Relaxed structures from a DFT study of interstitial O near the interface of amorphous Al2O3 on amorphous InGaZnO4

They can include metastable forms and reference structures, such as a clean host or a free molecule. Learned potentials proposed many of the starting structures, and made any amorphous part.

A periodic cell (Al52Ga20In20O159Zn20, charge +2), relaxed in r2SCAN:
271
Lattice="11 0 0 0 11 0 0 0 25.6374" pbc="T T T"
Ga 8.286 3.715 0.326
O 7.567 9.466 0.271
O 0.272 9.906 0.278
In 2.569 3.924 0.506
Zn 6.918 0.246 0.603
Zn 3.54 0.539 0.656
O 5.677 7.189 0.685
Ga 5.721 5.301 1.068
O 8.965 5.286 1.11
In 3.544 7.431 1.112
In 9.409 9.059 1.079
O 5.913 3.212 1.18
In 10.93 6.117 1.154
O 1.378 7.692 1.159
O 3.865 5.319 1.379
O 9.068 2.612 1.632
O 3.341 9.825 1.601
O 3.076 2.17 1.655
Zn 10.975 2.893 1.654
O 0.427 0.972 1.773
Zn 1.47 9.601 1.846
O 0.923 4.471 2.218
O 5.912 0.28 2.35
Ga 5.893 2.103 2.571
O 9.683 7.502 2.558
O 8.881 10.492 2.599
O 6.42 5.555 2.861
Zn 8.469 5.773 2.974
Ga 10.436 0.285 3.132
O 4.261 7.641 3.135
Ga 2.903 2.046 3.448
In 4.359 9.793 3.393
Zn 8.912 2.856 3.531
O 0.492 9.725 3.552
O 4.655 2.719 3.831
O 1.14 6.748 3.8
O 7.212 2.077 3.916
Zn 4.938 4.723 3.89
Ga 1.369 4.885 3.987
Ga 10.781 7.961 3.979
In 7.399 10.86 4.116
O 3.105 0.38 4.288
O 9.383 4.537 4.263
In 6.066 7.246 4.332
O 1.684 2.977 4.407
O 6.091 9.294 4.354
O 10.119 1.414 4.548
Zn 2.927 7.149 4.46
O 3.212 5.179 4.618
O 7.945 6.872 5.104
Zn 1.633 10.193 5.103
O 3.064 8.918 5.273
Ga 5.855 2.518 5.395
O 6.226 4.305 5.477
Zn 0.082 2.943 5.644
O 6.101 0.711 5.746
O 10.628 8.138 5.776
O 8.454 10.176 5.834
O 0.823 4.876 5.886
Zn 4.067 0.478 6.007
In 8.335 4.926 6.012
O 5.028 6.843 6.159
In 2.739 3.971 6.389
O 4.189 2.367 6.48
In 9.779 0.579 6.611
Zn 0.272 6.509 6.716
In 8.696 8.19 6.709
O 0.703 10.701 6.713
O 9.538 2.747 6.929
In 3.919 8.271 7.102
O 1.357 2.566 7.257
Zn 5.631 5.397 7.342
O 9.428 6.213 7.422
O 4.442 10.328 7.474
O 1.788 7.578 7.615
In 6.646 10.756 7.578
O 7.338 4.432 7.83
Ga 0.821 9.191 7.844
O 7.02 8.733 7.909
O 4.008 4.469 7.993
O 8.539 0.429 8.32
Zn 1.608 0.913 8.401
Ga 4.507 2.668 8.38
O 6.132 1.748 8.466
O 10.147 8.841 8.512
In 8.089 2.588 8.564
In 0.111 3.324 8.776
Zn 8.367 5.6 9.036
O 1.962 10.061 9.041
O 4.05 8.36 9.244
O 3.383 1.392 9.292
O 5.917 6.166 9.282
Ga 3.816 10.332 9.316
O 10.954 1.319 9.36
Zn 2.277 7.348 9.553
O 9.368 3.964 9.691
In 6.22 8.198 9.75
O 1.727 3.879 9.928
Ga 10.032 7.873 10.101
O 5.579 10.399 10.086
In 9.564 0.199 10.333
O 4.765 3.316 10.262
Ga 4.815 5.151 10.32
O 8.318 7.108 10.27
O 0.54 6.857 10.403
Zn 6.068 1.426 10.477
O 8.02 1.681 10.581
Ga 2.966 2.759 10.794
O 3.271 6.222 10.805
O 9.797 9.354 11.249
O 1.97 1.161 11.531
In 1.317 5.159 11.591
In 9.139 2.975 11.739
O 3.144 10.109 11.864
Zn 7.624 6.322 11.983
O 5.749 8.374 12.04
O 5.509 5.689 12.068
Ga 4.341 7.114 12.096
O 3.123 0.525 12.151
Zn 5.351 10.326 12.201
O 5.494 1.224 12.271
O 10.97 3.618 12.295
O 2.934 3.834 12.332
O 10.027 0.971 12.446
O 8.134 4.601 12.475
Ga 0.762 1.249 12.986
Ga 9.787 8.961 13.051
O 8.273 7.802 13.194
Zn 4.299 4.47 13.445
O 3.229 7.611 13.383
O 0.519 8.271 13.367
Ga 2.193 9.23 13.359
O 0.784 5.558 13.609
Ga 6.083 1.964 13.771
O 7.932 2.216 13.834
Ga 6.686 8.42 13.861
O 1.327 10.781 13.967
O 5.932 3.76 14.096
Al 0.071 4.016 14.104
Al 7.764 4.112 14.121
O 6.321 10.189 14.091
O 0.85 2.431 14.336
Al 0.645 6.97 14.58
O 9.477 9.952 14.553
In 9.316 1.029 14.866
O 9.441 3.975 14.883
O 7.406 5.643 15.039
O 3.05 9.302 15.101
O 4.089 5.723 15.18
O 5.673 7.632 15.245
Al 3.617 7.575 15.304
O 5.358 1.432 15.423
O 10.185 7.23 15.524
O 1.972 6.823 15.682
Al 1.878 10.475 15.698
Al 6.194 10.903 15.716
O 3.078 3.415 15.751
Al 5.762 5.728 15.822
O 0.695 4.285 16.003
Al 2.445 5.079 16.027
Al 8.641 6.482 16.027
Al 9.807 8.968 16.015
Al 1.387 2.541 16.073
O 7.837 0.283 16.273
O 2.228 1.033 16.318
O 8.167 8.239 16.331
Al 4.585 2.764 16.411
O 0.401 9.69 16.404
O 10.481 1.912 16.465
Al 9.751 3.599 16.689
O 5.679 4.151 16.781
O 5.509 9.736 16.819
Al 6.508 8.221 16.983
O 8.013 2.84 17.226
O 8.886 5.177 17.212
O 3.916 7.676 17.269
O 6.595 6.407 17.392
Al 7.221 4.369 17.637
O 2.684 10.178 17.691
Al 7.87 1.183 17.805
O 2.497 5.234 17.806
O 4.259 1.967 17.936
Al 4.145 9.319 17.856
O 1.506 2.617 18.047
Al 0.938 9.599 18.119
Al 2.602 1.08 18.16
Al 2.707 6.886 18.337
O 10.285 3.538 18.491
O 6.449 0.555 18.649
Al 1.151 4.337 18.648
O 1.349 7.96 18.565
O 10.169 9.115 18.623
Al 10.861 1.824 18.686
O 6.753 8.519 18.742
O 0.847 0.241 18.841
O 9.297 0.855 18.785
O 0.102 5.765 18.895
Al 9.438 5.065 19.235
Al 7.189 6.8 19.184
O 7.442 4.76 19.349
Al 10.674 7.456 19.307
O 8.926 6.845 19.363
Al 5.088 1.538 19.481
O 4.527 9.355 19.635
Al 9.449 10.334 19.686
Al 6.356 9.989 19.809
O 3.307 0.909 19.894
O 3.441 6.751 19.944
O 1.879 4.261 20.343
O 5.929 6.406 20.377
O 0.434 1.947 20.464
O 5.971 2.817 20.463
O 7.961 10.217 20.536
Al 0.954 0.222 20.737
Al 6.135 4.637 20.804
Al 4.822 7.78 20.757
O 5.535 0.369 20.887
O 2.044 9.772 20.859
O 9.768 4.713 20.958
O 0.094 7.486 21.031
Al 3.734 10.493 20.952
Al 2.942 5.494 21.073
O 10.42 10.402 21.11
Al 1.301 3.023 21.488
O 6.176 8.8 21.473
O 4.367 4.591 21.655
Al 6.585 1.669 21.823
Al 0.048 5.792 21.838
Al 1.652 8.184 21.791
O 3.595 8.243 22.03
O 1.817 6.289 22.176
Al 7.575 9.624 22.153
O 8.258 2.345 22.255
O 7.181 4.864 22.311
Al 8.862 4.198 22.4
O 0.984 0.49 22.549
O 2.687 2.47 22.516
O 0.441 3.991 22.655
O 3.845 10.936 22.768
Al 4.136 3.385 22.933
Al 10.598 10.25 22.891
O 6.969 0.109 23.023
O 9.045 9.082 23.009
O 5.605 2.415 23.136
O 9.773 5.939 23.113
Al 2.455 0.867 23.317
O 0.762 8.872 23.299
O 5.016 6.439 23.644
Al 6.574 5.765 23.716
Al 4.13 7.907 23.659
Al 5.329 10.825 23.737
Al 9.264 7.466 23.777
Al 8.71 1.722 23.867
O 9.995 0.528 24.217
O 9.314 3.532 24.22
O 7.569 7.168 24.224
Al 0.097 3.931 24.345
O 5.348 9.128 24.273
O 4.059 3.474 24.709
O 2.821 8.031 24.806
O 2.131 0.529 24.976
Al 5.719 2.653 25.015
Al 1.038 8.389 25.027
O 6.69 4.605 25.098
O 5.189 0.814 25.229
O 7.504 1.945 25.175
O 1.005 5.139 25.234
O 10.261 7.657 25.246
Al 6.539 8.22 25.226
O 0.582 2.578 25.376
Al 0.433 0.74 25.526

A periodic cell (Al52Ga20In20O159Zn20), relaxed in r2SCAN:
271
Lattice="11 0 0 0 11 0 0 0 25.6374" pbc="T T T"
O 7.565 9.465 0.231
O 0.276 9.911 0.228
Ga 8.289 3.732 0.305
In 2.548 3.924 0.482
Zn 6.92 0.236 0.654
Zn 3.527 0.538 0.66
O 5.693 7.185 0.689
Ga 5.667 5.273 1.04
In 9.414 9.083 1.043
O 8.945 5.314 1.084
In 10.926 6.132 1.119
In 3.537 7.483 1.094
O 1.368 7.712 1.121
O 5.814 3.183 1.155
O 3.818 5.361 1.293
O 3.047 2.183 1.642
O 9.072 2.645 1.598
O 3.331 9.821 1.585
O 0.382 0.953 1.743
Zn 10.979 2.882 1.658
Zn 1.458 9.634 1.833
O 0.897 4.491 2.175
O 5.828 0.236 2.36
O 9.699 7.519 2.494
O 8.811 10.549 2.497
Ga 5.787 2.082 2.558
O 6.373 5.486 2.813
Zn 8.481 5.778 2.952
Ga 10.383 0.266 3.12
O 4.23 7.702 3.091
Ga 2.816 2.006 3.443
Zn 8.849 2.826 3.502
O 0.455 9.718 3.524
In 4.253 9.875 3.476
O 1.159 6.759 3.749
O 7.15 2.053 3.807
O 4.581 2.649 3.868
Ga 10.783 7.956 3.934
Zn 4.965 4.659 3.958
Ga 1.345 4.9 3.955
In 6.053 7.274 4.08
In 7.347 10.893 4.132
O 2.904 0.351 4.197
O 1.612 3.018 4.341
O 9.361 4.493 4.258
O 10.108 1.448 4.499
Zn 2.946 7.124 4.494
O 5.981 9.332 4.526
O 3.204 5.171 4.573
O 7.943 6.848 4.815
Zn 1.646 10.12 5.104
O 3.098 8.867 5.268
Ga 5.707 2.406 5.473
O 6.186 4.201 5.472
O 8.746 10.09 5.473
Zn 0.088 2.972 5.641
O 10.566 8.089 5.714
O 6.508 0.845 5.916
O 0.796 4.91 5.874
In 8.229 4.963 5.916
O 5.141 6.77 5.954
In 2.739 4.071 6.38
In 8.559 8.216 6.421
In 9.803 0.522 6.508
O 4.152 2.397 6.582
Zn 0.158 6.512 6.733
In 4.571 8.56 6.764
O 0.811 10.699 6.754
Zn 2.761 0.951 7.073
O 9.735 2.605 7.052
O 1.485 2.514 7.157
Zn 5.662 5.439 7.312
O 9.237 6.338 7.332
O 6.801 8.763 7.533
O 4.172 10.544 7.468
O 1.499 7.587 7.661
In 6.376 10.917 7.741
O 7.388 4.393 7.754
O 3.988 4.648 7.959
Ga 0.794 9.262 7.962
O 8.431 0.412 8.143
In 8.097 2.561 8.529
Ga 4.502 2.913 8.475
O 6.066 1.921 8.643
O 10.081 9.112 8.717
In 0.244 3.021 8.82
O 4.263 8.211 8.882
Zn 8.45 5.531 9.012
O 3.11 1.628 9.068
O 6.04 6.089 9.255
Zn 2.323 7.312 9.348
O 1.975 9.782 9.334
Ga 3.901 9.98 9.337
O 10.927 1.105 9.591
O 9.412 3.836 9.638
In 6.414 8.127 9.608
O 5.935 10.21 9.792
O 3.906 0.765 9.978
O 1.657 4.022 9.95
In 9.315 10.919 10.024
O 8.338 7.112 10.236
Ga 10.028 7.937 10.199
Zn 1.565 0.373 10.27
O 4.565 3.494 10.337
Ga 4.788 5.331 10.374
O 0.508 6.938 10.429
Zn 6.014 1.236 10.546
O 8.016 1.512 10.586
O 3.291 6.451 10.727
Ga 2.853 3.066 11.065
O 9.777 9.396 11.379
In 1.206 5.371 11.624
O 2.053 1.529 11.665
In 9.151 2.854 11.714
O 3.446 9.384 11.785
O 5.478 5.941 12.044
Zn 7.566 6.317 12.008
Ga 4.267 7.53 11.985
O 5.93 8.481 12.045
O 10.909 3.742 12.212
O 5.278 1.2 12.302
O 8.119 4.552 12.413
O 2.853 4.265 12.455
Zn 5.068 10.316 12.461
O 10.109 1.125 12.81
Ga 0.93 1.346 13.077
Ga 9.818 8.958 13.176
O 8.344 7.742 13.272
Ga 2.312 9.136 13.283
Zn 4.342 4.877 13.426
O 0.574 8.295 13.445
O 3.259 7.38 13.491
Ga 5.96 2.046 13.728
O 0.647 5.613 13.714
O 7.81 2.224 13.828
Ga 6.728 8.435 13.823
O 1.565 10.797 13.86
O 5.87 3.853 14.026
Al 10.997 4.024 13.964
Al 7.753 4.09 14.077
O 6.31 10.197 14.115
O 0.986 2.626 14.362
Al 0.672 7.016 14.691
O 9.508 9.933 14.68
In 9.306 1.054 14.821
O 9.463 3.91 14.868
O 7.458 5.605 15.052
O 3.148 9.274 15.07
O 5.729 7.62 15.245
O 4.128 5.716 15.325
Al 3.667 7.541 15.317
O 5.331 1.458 15.407
Al 1.968 10.475 15.602
O 10.237 7.259 15.666
Al 6.203 10.943 15.707
O 3.073 3.426 15.844
Al 5.819 5.706 15.839
O 2.005 6.815 15.778
Al 8.669 6.498 16.04
Al 1.4 2.555 16.115
Al 2.484 5.082 16.112
Al 9.846 8.99 16.19
O 7.839 0.317 16.262
O 2.245 1.023 16.297
O 0.7 4.292 16.349
O 0.528 9.678 16.348
Al 4.595 2.775 16.422
O 8.177 8.232 16.367
O 10.526 1.898 16.453
Al 9.83 3.602 16.688
O 5.737 4.114 16.779
O 5.546 9.763 16.817
Al 6.508 8.215 16.952
O 8.064 2.83 17.24
O 8.914 5.166 17.213
O 3.972 7.699 17.299
O 6.615 6.391 17.396
Al 7.268 4.346 17.631
O 2.761 10.202 17.715
Al 7.896 1.182 17.797
O 4.293 1.952 17.938
O 2.594 5.242 17.882
Al 4.209 9.335 17.867
Al 2.643 1.069 18.148
O 1.536 2.559 18.095
Al 1.028 9.608 18.053
Al 2.746 6.911 18.339
O 10.148 9.101 18.432
O 10.29 3.508 18.524
Al 1.129 4.339 18.506
O 1.374 7.979 18.566
O 6.481 0.553 18.659
Al 10.885 1.803 18.683
O 6.744 8.51 18.73
O 0.852 0.194 18.84
O 9.321 0.826 18.766
O 0.099 5.773 18.83
Al 9.453 5.062 19.207
Al 7.197 6.794 19.162
Al 10.691 7.447 19.243
O 7.456 4.756 19.344
O 8.935 6.856 19.347
Al 5.112 1.529 19.479
Al 9.479 10.29 19.62
O 4.558 9.361 19.651
Al 6.383 9.983 19.797
O 3.336 0.904 19.899
O 3.451 6.778 19.959
O 1.83 4.275 20.3
O 5.944 6.403 20.371
O 0.427 1.898 20.471
O 5.983 2.815 20.457
O 8.001 10.177 20.506
Al 0.969 0.184 20.718
Al 6.146 4.634 20.787
Al 4.841 7.778 20.759
O 5.57 0.365 20.89
O 9.768 4.722 20.933
O 2.08 9.758 20.851
Al 2.928 5.475 21.024
O 0.116 7.478 20.973
Al 3.757 10.489 20.951
O 10.451 10.318 21.054
Al 1.286 3.028 21.438
O 6.199 8.793 21.476
O 4.357 4.578 21.622
Al 6.591 1.67 21.817
Al 0.055 5.788 21.796
Al 1.671 8.166 21.762
O 3.615 8.242 22.029
Al 7.594 9.625 22.135
O 8.26 2.341 22.242
O 1.822 6.277 22.151
O 7.185 4.853 22.302
Al 8.875 4.197 22.38
O 0.985 0.44 22.533
O 2.67 2.459 22.475
O 0.42 3.971 22.626
O 3.859 10.941 22.762
Al 4.122 3.371 22.901
Al 10.604 10.221 22.857
O 6.988 0.106 23.017
O 9.054 9.073 22.989
O 5.597 2.405 23.121
O 9.781 5.941 23.079
Al 2.45 0.861 23.294
O 0.761 8.838 23.265
O 5.02 6.424 23.64
Al 6.577 5.748 23.711
Al 4.139 7.894 23.651
Al 5.343 10.814 23.736
Al 9.267 7.457 23.756
Al 8.691 1.711 23.86
O 9.988 0.524 24.181
O 9.302 3.537 24.201
O 7.573 7.153 24.205
Al 0.089 3.924 24.32
O 5.355 9.113 24.259
O 4.033 3.458 24.673
O 2.823 8.041 24.777
O 2.13 0.546 24.957
Al 5.694 2.63 25.007
Al 1.039 8.39 25.003
O 6.677 4.588 25.094
O 5.187 0.796 25.226
O 7.491 1.942 25.172
O 0.988 5.143 25.192
O 10.257 7.663 25.215
Al 6.545 8.205 25.214
O 0.57 2.578 25.354
Al 0.424 0.743 25.502

A periodic cell (Al52Ga20In20O159Zn20, charge -1, net moment 1 μB), relaxed in r2SCAN:
271
Lattice="11 0 0 0 11 0 0 0 25.6374" pbc="T T T"
O 7.561 9.443 0.223
O 0.284 9.896 0.198
Ga 8.288 3.755 0.299
In 2.542 3.921 0.465
Zn 6.93 0.221 0.665
Zn 3.543 0.552 0.71
O 5.683 7.143 0.664
In 9.419 9.058 1.029
Ga 5.65 5.242 1.069
O 8.912 5.347 1.077
In 10.914 6.117 1.127
In 3.529 7.472 1.106
O 1.359 7.699 1.104
O 5.798 3.184 1.162
O 3.801 5.357 1.268
O 9.129 2.665 1.534
Zn 0.029 2.872 1.646
O 3.367 9.785 1.551
O 0.411 0.945 1.692
O 3.035 2.21 1.657
Zn 1.493 9.639 1.795
O 0.932 4.491 2.164
O 5.808 0.252 2.323
O 8.83 10.546 2.428
O 9.733 7.512 2.503
Ga 5.827 2.087 2.581
O 6.361 5.445 2.836
Ga 10.409 0.236 3.047
Zn 8.488 5.8 2.98
O 4.234 7.678 3.094
Zn 8.904 2.85 3.449
Ga 2.822 2.032 3.466
O 0.494 9.718 3.481
In 4.289 9.854 3.459
O 7.248 2.019 3.727
O 1.264 6.793 3.72
O 4.611 2.605 3.902
Ga 1.436 4.931 3.923
Ga 10.866 7.955 3.906
Zn 5.03 4.602 4.039
O 2.896 0.329 4.081
In 6.044 7.239 4.113
In 7.37 10.896 4.091
O 9.44 4.519 4.188
O 10.199 1.472 4.363
O 1.631 3.047 4.395
O 6.072 9.296 4.374
O 3.262 5.148 4.58
Zn 3.031 7.122 4.583
O 7.926 6.754 4.83
Zn 1.7 10.13 5.065
O 3.168 8.907 5.292
O 8.783 10.116 5.43
Ga 5.575 2.313 5.598
Zn 10.984 3.218 5.621
O 6.173 4.084 5.582
O 10.623 8.155 5.68
O 0.869 5.035 5.829
O 6.48 0.789 5.869
In 8.306 4.804 5.939
O 5.035 6.75 5.958
In 9.794 0.701 6.304
In 8.584 8.196 6.346
In 2.705 4.103 6.418
O 3.943 2.334 6.566
O 9.322 2.869 6.591
Zn 0.235 6.604 6.731
O 0.857 10.81 6.705
In 4.599 8.559 6.867
Zn 2.46 1.06 7.135
O 1.208 2.678 7.203
O 9.342 6.33 7.244
Zn 5.652 5.393 7.293
O 6.778 8.699 7.371
O 4.403 10.577 7.436
O 1.603 7.681 7.624
O 7.395 4.535 7.847
In 6.584 10.87 7.756
Ga 0.803 9.327 7.89
O 8.623 0.645 7.989
O 4.001 4.527 8.03
In 8.083 2.658 8.449
O 6.044 1.89 8.533
Ga 4.341 2.695 8.535
O 10.132 9.091 8.652
Zn 8.642 5.589 8.939
O 3.052 1.351 9.011
O 4.292 8.466 9.049
In 0.43 3.045 9.097
O 5.923 6.224 9.155
Ga 3.808 10.354 9.202
O 1.949 9.84 9.314
Zn 2.381 7.543 9.382
O 9.546 3.862 9.535
In 6.465 8.17 9.609
O 7.277 10.03 9.681
O 10.802 1.192 9.865
In 9.156 10.859 9.928
O 1.97 3.854 10.14
Zn 1.542 0.489 10.227
Ga 4.758 5.302 10.197
O 8.493 7.048 10.219
Ga 10.145 7.957 10.167
O 4.688 3.433 10.338
O 0.63 6.928 10.414
O 7.944 1.686 10.52
O 4.905 10.902 10.525
Zn 6.016 1.472 10.619
O 3.316 6.444 10.719
O 9.972 9.426 11.341
Ga 3.197 2.878 11.422
In 9.23 2.861 11.59
In 1.365 5.309 11.593
O 2.18 1.361 11.8
O 5.713 5.759 11.909
Zn 7.764 6.326 11.946
Ga 3.99 7.759 11.874
O 5.798 8.125 11.858
O 3.14 9.415 12.011
O 0.028 3.657 12.121
O 4.873 1.767 12.399
O 8.277 4.562 12.417
Zn 4.58 10.782 12.41
O 2.955 4.251 12.596
O 10.05 1.236 12.885
Ga 0.894 1.347 13.109
O 8.194 7.893 13.145
Ga 9.726 8.994 13.092
Zn 4.286 5.255 13.442
Ga 2.028 9.211 13.425
O 3.47 7.133 13.497
O 0.453 8.235 13.522
O 0.574 5.581 13.648
Ga 6.499 8.484 13.623
Ga 5.779 2.374 13.825
O 7.625 2.316 13.877
Al 0.004 3.966 13.87
O 5.977 10.255 13.897
O 1.38 10.83 14.048
Al 7.861 4.145 14.068
O 5.871 4.204 14.147
O 1.044 2.654 14.372
O 9.455 9.982 14.592
Al 0.568 6.91 14.722
In 9.205 1.135 14.823
O 9.516 3.79 14.846
O 7.594 5.639 15.042
O 2.982 9.171 15.068
O 5.721 7.646 15.155
Al 3.664 7.488 15.329
O 5.233 1.528 15.409
O 4.142 5.716 15.523
Al 6.066 10.96 15.547
Al 5.885 5.509 15.693
O 1.966 6.744 15.725
O 10.153 7.215 15.701
Al 1.91 10.436 15.762
O 3.054 3.415 15.919
Al 9.793 8.986 16.025
Al 1.392 2.537 16.141
O 7.704 0.302 16.152
Al 2.495 5.069 16.174
Al 8.567 6.53 16.23
O 2.253 1.015 16.352
O 0.688 4.269 16.445
O 8.164 8.323 16.408
O 0.41 9.662 16.432
O 10.54 1.86 16.459
Al 4.539 2.753 16.534
Al 9.865 3.567 16.698
O 5.458 9.784 16.715
O 5.763 4.038 16.824
Al 6.448 8.229 16.853
O 8.08 2.727 17.215
O 8.909 5.078 17.236
O 6.714 6.394 17.281
O 3.958 7.699 17.304
Al 7.843 1.077 17.747
Al 7.297 4.218 17.651
O 2.686 10.135 17.683
O 2.576 5.235 17.936
Al 4.189 9.338 17.859
O 4.248 1.91 18.019
O 1.51 2.53 18.142
Al 0.935 9.545 18.14
Al 2.584 1.031 18.211
Al 2.76 6.901 18.369
Al 1.099 4.314 18.515
O 10.252 3.455 18.556
O 1.358 7.911 18.582
O 10.181 9.061 18.65
O 6.44 0.488 18.656
O 9.285 0.75 18.725
Al 10.849 1.765 18.698
O 6.649 8.491 18.666
O 0.843 0.178 18.87
O 0.058 5.727 18.873
Al 7.152 6.785 19.092
Al 9.418 5.011 19.224
O 7.433 4.686 19.339
O 8.886 6.811 19.306
Al 10.658 7.401 19.289
Al 5.083 1.461 19.531
O 4.515 9.335 19.647
Al 9.451 10.279 19.688
Al 6.348 9.938 19.798
O 3.293 0.821 19.949
O 3.445 6.758 19.99
O 1.814 4.252 20.314
O 5.925 6.36 20.311
O 0.393 1.879 20.499
O 5.966 2.763 20.47
O 7.958 10.135 20.516
Al 0.944 0.174 20.758
Al 6.131 4.596 20.77
Al 4.835 7.735 20.759
O 1.999 9.702 20.845
O 5.556 0.312 20.908
O 9.732 4.692 20.954
Al 2.915 5.444 21.033
O 0.065 7.428 21.017
Al 3.701 10.381 20.997
O 10.394 10.38 21.128
Al 1.279 3.004 21.446
O 6.193 8.731 21.458
O 4.349 4.543 21.604
Al 6.58 1.623 21.833
Al 0.041 5.742 21.819
Al 1.625 8.134 21.776
O 3.611 8.297 22.012
Al 7.566 9.585 22.149
O 1.823 6.269 22.157
O 8.241 2.313 22.254
O 7.153 4.833 22.292
Al 8.833 4.173 22.391
O 2.669 2.442 22.475
O 1.001 0.414 22.569
O 0.437 3.975 22.626
O 3.847 10.914 22.78
Al 4.124 3.348 22.896
Al 10.585 10.214 22.901
O 6.967 0.069 23.023
O 9.032 9.048 23.004
O 5.589 2.375 23.124
O 9.764 5.905 23.1
Al 2.463 0.857 23.319
O 0.737 8.815 23.27
O 4.997 6.42 23.554
Al 4.127 7.896 23.636
Al 6.544 5.732 23.702
Al 9.249 7.429 23.76
Al 5.328 10.801 23.759
Al 8.688 1.706 23.879
O 9.98 0.517 24.191
O 9.295 3.523 24.189
O 7.549 7.131 24.192
Al 0.079 3.927 24.314
O 5.352 9.093 24.257
O 4.033 3.453 24.662
O 2.815 8.016 24.762
O 2.158 0.546 24.98
Al 5.692 2.622 25.015
Al 1.035 8.364 25.001
O 6.66 4.567 25.077
O 5.179 0.792 25.23
O 7.482 1.93 25.176
O 0.967 5.148 25.186
O 10.243 7.643 25.213
Al 6.539 8.186 25.219
O 0.592 2.575 25.315
Al 0.442 0.736 25.486
